Relaxed structures from a DFT study of one Pb atom on free-standing monolayer h-BN with a single N vacancy

They can include metastable forms and reference structures, such as a clean host or a free molecule. Learned potentials proposed many of the starting structures, and made any amorphous part.

A slab (B36N35Pb, net moment 1 μB), relaxed in r2SCAN+rVV10:
72
Lattice="14.9964 0 0 -7.4982 12.9873 0 0 0 14" pbc="T T F"
N 7.496 0 5.689
B 6.25 0.725 5.717
B 8.744 0.722 5.703
N 6.255 2.168 5.698
N 8.753 2.165 5.71
B 5.007 2.892 5.739
B 7.503 2.889 5.694
N 5.004 4.335 5.688
N 7.503 4.333 5.698
B 3.752 5.052 5.699
B 6.253 5.055 5.685
B 8.751 5.054 5.744
N 1.244 6.486 5.737
N 3.747 6.494 5.667
N 6.251 6.499 5.696
B 2.493 7.209 5.689
B 4.996 7.213 5.684
N -0.009 8.654 5.731
N 2.49 8.653 5.682
N 4.991 8.655 5.718
B 1.24 9.375 5.7
B 3.739 9.373 5.717
N 1.24 10.819 5.693
B -0.01 11.544 5.708
B 2.487 11.541 5.727
N 2.492 12.984 5.733
N 5.004 0.004 5.789
B 11.231 0.718 5.849
B 10.002 2.885 5.777
N 2.504 4.333 5.771
N 10.001 4.329 5.778
B 1.25 5.042 5.81
B 11.251 5.047 5.821
N -1.253 6.486 5.807
N 8.748 6.499 5.774
N 11.245 6.494 5.816
B -2.503 7.215 5.812
B -0.005 7.21 5.759
B 7.499 7.221 5.768
B 9.995 7.222 5.821
N -2.509 8.661 5.814
B -1.258 9.38 5.768
B 6.236 9.369 5.839
N -1.26 10.823 5.755
N 3.737 10.817 5.769
B -2.508 11.55 5.827
B 3.767 0.732 5.925
N 3.766 2.175 5.859
N 11.25 2.159 5.863
B 2.517 2.898 5.917
N 0.003 4.311 5.918
N 12.502 4.317 5.879
B -1.246 5.04 5.87
N 7.494 8.665 5.855
N 9.988 8.67 5.882
B -3.758 9.39 5.878
N -3.764 10.836 5.931
B 4.971 11.529 5.939
B 12.505 2.873 5.951
B 8.739 9.395 5.951
N 6.221 10.806 6.003
N 4.971 12.973 6.007
N 13.754 2.139 6.148
B 0.023 2.875 6.116
B -4.999 11.571 6.123
N 2.542 0.026 6.2
N 1.293 2.192 6.195
N 8.728 10.843 6.151
B 13.636 0.715 6.388
B 7.434 11.452 6.389
B 1.429 0.829 6.676
Pb 7.48 12.979 8.333

A slab (B36N35Pb, net moment 1 μB), relaxed in r2SCAN+rVV10:
72
Lattice="14.9964 0 0 -7.4982 12.9873 0 0 0 14" pbc="T T F"
B 6.233 0.712 5.686
B 8.727 0.715 5.698
N 6.224 2.155 5.696
N 8.722 2.158 5.684
B 7.474 2.879 5.683
B 9.97 2.882 5.732
N 7.474 4.323 5.695
N 9.973 4.325 5.689
B 6.226 5.044 5.742
B 8.725 5.045 5.688
B 11.226 5.042 5.706
N -1.263 6.476 5.744
N 8.727 6.489 5.704
N 11.23 6.484 5.677
B -2.513 7.199 5.697
B 9.981 7.203 5.695
N -2.51 8.643 5.686
N -0.011 8.644 5.726
N 9.986 8.645 5.729
B -3.758 9.363 5.723
B -1.26 9.365 5.696
N -1.26 10.809 5.681
N 1.241 10.813 5.738
B -2.507 11.531 5.718
B -0.01 11.533 5.69
N -2.511 12.974 5.719
N -0.017 12.977 5.668
B 3.747 0.708 5.842
B 4.976 2.875 5.769
N 4.976 4.319 5.774
N 12.473 4.323 5.778
B -1.269 5.032 5.817
B 3.726 5.036 5.819
N 1.233 6.475 5.808
N 3.732 6.483 5.815
N 6.229 6.489 5.776
B -0.014 7.199 5.761
B 2.483 7.204 5.81
B 4.982 7.212 5.821
B 7.479 7.211 5.774
N 2.489 8.651 5.807
B 1.239 9.369 5.758
B 8.741 9.359 5.848
N -3.756 10.807 5.769
B 2.488 11.54 5.81
N 2.475 12.981 5.77
B 11.209 0.722 5.912
N 3.728 2.15 5.857
N 11.211 2.165 5.852
B 12.461 2.887 5.917
N -0.022 4.3 5.924
N 2.476 4.307 5.88
B 1.227 5.029 5.873
N 4.988 8.66 5.88
N 7.483 8.655 5.862
B 3.738 9.379 5.871
N 3.744 10.825 5.919
B -4.99 11.52 5.942
B 2.473 2.863 5.952
B 6.238 9.384 5.952
N 8.755 10.797 6.009
N -4.987 12.964 6.008
B -0.041 2.864 6.121
N 6.248 10.833 6.148
B 4.978 11.561 6.114
N 12.433 0.015 6.189
N 1.225 2.129 6.154
N 13.685 2.179 6.195
B 1.346 0.706 6.399
B 7.539 11.444 6.385
B 13.545 0.814 6.67
Pb 7.496 12.975 8.332

A slab (B36N35Pb, net moment 1 μB), relaxed in r2SCAN+rVV10:
72
Lattice="14.9964 0 0 -7.4982 12.9873 0 0 0 14" pbc="T T F"
Pb 7.483 12.981 5.67
B 1.432 0.827 7.33
B 13.634 0.715 7.613
B 7.436 11.453 7.614
N 2.543 0.026 7.811
N 1.292 2.19 7.809
N 13.753 2.139 7.853
B 0.022 2.874 7.885
N 8.728 10.843 7.853
B -4.998 11.571 7.886
B 8.739 9.394 8.05
N 6.221 10.806 7.995
N 4.97 12.974 7.997
B 3.767 0.732 8.088
N 3.766 2.175 8.148
N 11.25 2.159 8.145
B 2.517 2.898 8.086
B 12.504 2.873 8.052
N 0.003 4.311 8.08
N 12.501 4.317 8.122
B -1.246 5.04 8.13
N 7.494 8.665 8.141
N 9.988 8.67 8.121
B -3.758 9.39 8.13
N -3.764 10.836 8.081
B 4.971 11.529 8.062
N 5.004 0.004 8.228
B 11.231 0.718 8.16
B 10.002 2.885 8.231
N 2.504 4.333 8.225
N 10.001 4.329 8.226
B 1.25 5.042 8.186
B 11.251 5.047 8.182
N -1.253 6.486 8.193
N 8.748 6.499 8.224
N 11.245 6.493 8.186
B -2.503 7.214 8.19
B -0.005 7.21 8.24
B 7.499 7.221 8.228
B 9.995 7.222 8.181
N -2.509 8.661 8.194
B -1.258 9.38 8.241
B 6.236 9.369 8.156
N 3.737 10.817 8.234
B -2.508 11.55 8.189
N 7.496 0 8.33
B 6.25 0.725 8.3
B 8.744 0.722 8.313
N 6.255 2.168 8.314
N 8.753 2.165 8.302
B 5.007 2.892 8.268
B 7.503 2.889 8.315
N 5.004 4.335 8.311
N 7.503 4.333 8.305
B 3.752 5.052 8.296
B 6.253 5.055 8.313
B 8.751 5.054 8.258
N 1.244 6.486 8.258
N 3.747 6.494 8.324
N 6.251 6.499 8.298
B 2.493 7.209 8.305
B 4.996 7.213 8.307
N -0.009 8.654 8.274
N 2.49 8.653 8.316
N 4.991 8.655 8.275
B 1.24 9.375 8.304
B 3.739 9.373 8.28
N -1.26 10.823 8.261
N 1.24 10.819 8.318
B -0.01 11.544 8.309
B 2.487 11.541 8.283
N 2.492 12.984 8.28

A slab (B36N35Pb, net moment 1 μB), relaxed in r2SCAN+rVV10:
72
Lattice="14.9964 0 0 -7.4982 12.9873 0 0 0 14" pbc="T T F"
Pb 7.486 12.98 5.661
B 7.478 11.321 7.332
B 1.284 0.812 7.593
B 13.679 0.809 7.598
N 6.23 10.761 7.815
N 8.729 10.762 7.811
N -5.042 12.984 7.84
N 5.007 12.982 7.841
B -5.039 11.52 7.88
B 5.002 11.519 7.883
B 3.716 0.712 8.041
B 11.245 0.711 8.037
N 1.235 2.187 7.978
N 13.727 2.186 7.973
B -0.017 2.907 8.042
N 3.725 2.155 8.134
N 11.236 2.154 8.126
B 2.486 2.892 8.148
B 12.475 2.892 8.139
B 6.229 9.348 8.099
B 8.731 9.349 8.095
N -3.785 10.819 8.078
N 3.749 10.818 8.082
B -2.53 11.536 8.125
B 2.493 11.536 8.126
N -2.531 12.979 8.114
N 2.495 12.979 8.111
B 6.224 0.71 8.173
B 8.736 0.71 8.171
N 6.228 2.151 8.221
N 8.733 2.151 8.216
B 4.977 2.873 8.227
B 9.983 2.872 8.219
N -0.018 4.332 8.22
N 4.98 8.642 8.242
N 7.48 8.628 8.164
N 9.98 8.642 8.234
B -3.775 9.373 8.19
B -1.271 9.376 8.24
B 1.235 9.376 8.243
B 3.739 9.373 8.196
N -1.274 10.819 8.19
N 1.238 10.819 8.191
B -0.018 11.537 8.185
N -0.018 12.979 8.178
B 7.48 2.871 8.255
N 2.481 4.327 8.274
N 4.978 4.314 8.306
N 7.48 4.312 8.31
N 9.983 4.314 8.295
N 12.479 4.326 8.263
B 3.732 5.043 8.316
B 6.23 5.034 8.324
B 8.731 5.034 8.318
B 11.228 5.043 8.304
B -1.27 5.052 8.27
B 1.234 5.052 8.276
N -1.268 6.493 8.313
N 1.232 6.493 8.318
N 3.731 6.485 8.339
N 6.229 6.476 8.33
N 8.731 6.476 8.324
N 11.23 6.485 8.328
B -2.521 7.213 8.306
B -0.018 7.215 8.304
B 2.484 7.213 8.315
B 4.982 7.202 8.314
B 7.48 7.195 8.284
B 9.979 7.202 8.305
N -2.522 8.657 8.26
N -0.018 8.657 8.275
N 2.486 8.657 8.267
